Relaxed structures: Fm-3m Al(100) on Pm-3m Na3OCl(100)

5 cells of Al(100) on 2 of Na3OCl(100), with [031] along [011]; the film is strained by −0.3% and −0.3% in the plane and +0.5% along its normal. The learned potential PET-MAD placed the film on the substrate, for up to three pairs of terminations. DFT then relaxed up to 6 Å on each side of the interface, with the rest of the substrate held and the rest of the film rigid, and the same atoms of each slab alone.

The strained slab of Fm-3m Al(100) alone (Al30), relaxed in r2SCAN+rVV10:
30
Lattice="4.4327 4.4327 0 -4.4327 4.4327 0 0 0 24" pbc="T T F"
Al 1.052 1.356 7.074
Al -1.608 2.243 7.074
Al 1.939 4.016 7.074
Al -0.721 4.903 7.074
Al 0.166 7.562 7.074
Al 0.166 3.13 9.075
Al -2.494 4.016 9.075
Al 3.712 4.903 9.075
Al 1.052 5.789 9.075
Al -1.608 6.676 9.075
Al 1.052 1.357 11.048
Al -1.607 2.243 11.048
Al 1.939 4.016 11.048
Al -0.721 4.903 11.048
Al 0.166 7.562 11.048
Al 0.165 3.13 13.012
Al -2.494 4.016 13.012
Al 3.712 4.903 13.012
Al 1.052 5.789 13.012
Al -1.608 6.676 13.012
Al 1.05 1.356 15.032
Al -1.609 2.243 15.032
Al 1.937 4.016 15.032
Al -0.723 4.903 15.032
Al 0.164 7.562 15.032
Al 0.164 3.128 17.066
Al -2.495 4.014 17.066
Al 3.711 4.901 17.066
Al 1.051 5.787 17.066
Al -1.609 6.674 17.066

The interface (Al30Cl10Na30O10), relaxed in r2SCAN+rVV10:
80
Lattice="4.4327 4.4327 0 -4.4327 4.4327 0 0 0 48" pbc="T T F"
Na 0.001 2.216 7.399
O 2.213 2.216 7.435
Na -2.214 4.433 7.396
Na 2.219 4.433 7.396
Na 0 6.649 7.399
O 2.213 6.649 7.435
Na 2.211 2.211 9.646
Cl -0.008 4.439 9.597
Cl 4.425 4.439 9.597
Na 2.211 6.644 9.646
O -2.216 2.216 11.865
Na 0 2.216 11.865
O 2.216 2.216 11.865
Na -2.216 4.433 11.865
Na 2.216 4.433 11.865
Na 0 6.649 11.865
Cl 0 0 14.081
Na -2.216 2.216 14.081
Na 2.216 2.216 14.081
Cl 0 4.433 14.081
O -2.216 2.216 16.298
Na 0 2.216 16.298
O 2.216 2.216 16.298
Na -2.216 4.433 16.298
Na 2.216 4.433 16.298
Na 0 6.649 16.298
Cl 0 0 18.514
Na -2.216 2.216 18.514
Na 2.216 2.216 18.514
Cl 0 4.433 18.514
O -2.216 2.216 20.731
Na 0 2.216 20.731
O 2.216 2.216 20.731
Na -2.216 4.433 20.731
Na 2.216 4.433 20.731
Na 0 6.649 20.731
Cl -4.402 4.413 22.947
Cl -0.031 4.457 22.93
Na -2.181 2.266 22.952
Na -2.25 6.604 22.952
Na 2.199 4.437 25.09
Na 0.002 6.634 25.083
O -2.211 2.218 25.178
Na 0.002 2.233 25.231
O 2.216 2.222 25.179
Na -2.191 4.436 25.221
Cl 0.039 4.475 27.136
Cl -0.005 8.815 27.325
Na 2.302 2.32 27.383
Na 2.092 6.574 27.381
Al 0.049 8.68 30.385
Al -0.833 6.019 30.548
Al 0.932 2.472 30.559
Al -1.725 3.362 30.556
Al 1.822 5.126 30.555
Al -0.835 1.574 32.525
Al 2.721 3.361 32.527
Al 0.048 4.246 32.536
Al -2.621 5.128 32.524
Al 0.932 6.916 32.526
Al 0.941 2.474 34.501
Al -1.722 3.353 34.502
Al 1.82 5.136 34.501
Al -0.843 6.016 34.502
Al 0.05 8.678 34.501
Al -0.837 1.585 36.466
Al 2.709 3.358 36.466
Al 0.049 4.245 36.466
Al -2.61 5.131 36.466
Al 0.936 6.904 36.466
Al 0.934 2.471 38.485
Al -1.725 3.358 38.485
Al 1.821 5.131 38.485
Al -0.839 6.018 38.485
Al 0.048 8.677 38.485
Al -0.838 1.583 40.52
Al 2.708 3.356 40.52
Al 0.048 4.243 40.52
Al -2.611 5.129 40.52
Al 0.935 6.902 40.52
